Relaxed surfaces of YCu2Al5 (Immm)

Miller indices refer to the conventional cell with roughly a = 4.0 Å, b = 7.2 Å, c = 9.6 Å. A slab's termination, or an adsorbate's site, needn't be the most stable one. Unless it was free, the lattice is the bulk crystal's, which may come from another functional.

A (103) slab with F added as an adsorbate (20 Al, 8 Cu, 1 F and 4 Y atoms), relaxed in r2SCAN with the first 16 atoms held:
33
Lattice="7.174 0 0 -3.587 7.5595 0 0 0 23.8621" pbc="T T F"
Cu 3.587 1.616 6.571
Al 2.27 3.682 6.832
Al 4.904 3.682 6.832
Al 3.587 6.124 6.811
Al 1.366 0.896 7.073
Al 5.808 0.896 7.073
Y 0 6.081 7.151
Cu 0 3.073 7.473
Cu 3.587 4.645 8.882
Al -2.25 6.741 9.341
Al 2.25 6.741 9.341
Al 0 1.61 9.396
Y 3.587 1.624 9.489
Al -1.346 4.03 9.501
Al 1.346 4.03 9.501
Cu 0 6.14 10.054
Cu 0.012 0.152 11.317
Y 3.702 4.693 11.836
Al 5.806 2.228 11.883
Al 1.347 2.261 11.902
Al -0.028 4.69 11.928
Al -1.32 7.122 12.039
Al 1.373 7.068 11.997
Cu 3.555 1.621 12.6
Cu -0.041 3.248 13.792
Y 0.033 0.201 14.284
Al 1.433 5.265 14.253
Al -1.316 5.402 14.291
Al 3.903 0.036 14.48
Al 2.241 2.624 14.602
Al 4.933 2.566 14.595
Cu 3.647 4.629 14.835
F 1.483 1.378 15.661

A (103) slab with F added as an adsorbate (20 Al, 8 Cu, 1 F and 4 Y atoms), relaxed in r2SCAN with the first 16 atoms held:
33
Lattice="7.174 0 0 -3.587 7.5595 0 0 0 23.8621" pbc="T T F"
Cu 3.587 1.616 6.571
Al 2.27 3.682 6.832
Al 4.904 3.682 6.832
Al 3.587 6.124 6.811
Al 1.366 0.896 7.073
Al 5.808 0.896 7.073
Y 0 6.081 7.151
Cu 0 3.073 7.473
Cu 3.587 4.645 8.882
Al -2.25 6.741 9.341
Al 2.25 6.741 9.341
Al 0 1.61 9.396
Y 3.587 1.624 9.489
Al -1.346 4.03 9.501
Al 1.346 4.03 9.501
Cu 0 6.14 10.054
Cu 0 0.148 11.31
Al 1.343 2.255 11.855
Al 5.831 2.255 11.855
Y 3.587 4.698 11.894
Al 0 4.692 11.958
Al -1.34 7.121 12.033
Al 1.34 7.121 12.033
Cu 3.587 1.653 12.456
Cu 0 3.196 13.852
Al -1.351 5.358 14.263
Al 1.351 5.358 14.263
Al 3.587 0.15 14.527
Al 2.272 2.602 14.504
Al 4.902 2.602 14.504
Y 0 0.205 14.574
Cu 3.587 4.642 14.773
F 0 0.05 16.538

A (103) slab (20 Al, 8 Cu and 4 Y atoms), relaxed in r2SCAN with the first 16 atoms held:
32
Lattice="7.174 0 0 -3.587 7.5595 0 0 0 23.8621" pbc="T T F"
Cu 3.587 1.616 6.571
Al 2.27 3.682 6.832
Al 4.904 3.682 6.832
Al 3.587 6.124 6.811
Al 1.366 0.896 7.073
Al 5.808 0.896 7.073
Y 0 6.081 7.151
Cu 0 3.073 7.473
Cu 3.587 4.645 8.882
Al -2.25 6.741 9.341
Al 2.25 6.741 9.341
Al 0 1.61 9.396
Y 3.587 1.624 9.489
Al -1.346 4.03 9.501
Al 1.346 4.03 9.501
Cu 0 6.14 10.054
Cu -0.001 0.156 11.31
Al 1.345 2.269 11.853
Al 5.827 2.263 11.872
Y 3.601 4.678 11.865
Al -0.015 4.687 11.967
Al -1.337 7.119 12.023
Al 1.338 7.109 12.019
Cu 3.586 1.651 12.477
Cu -0.002 3.225 13.891
Y 0.004 0.216 14.21
Al -1.368 5.409 14.298
Al 1.364 5.403 14.283
Al 3.588 0.171 14.545
Al 2.27 2.628 14.512
Al 4.902 2.614 14.544
Cu 3.586 4.69 14.781
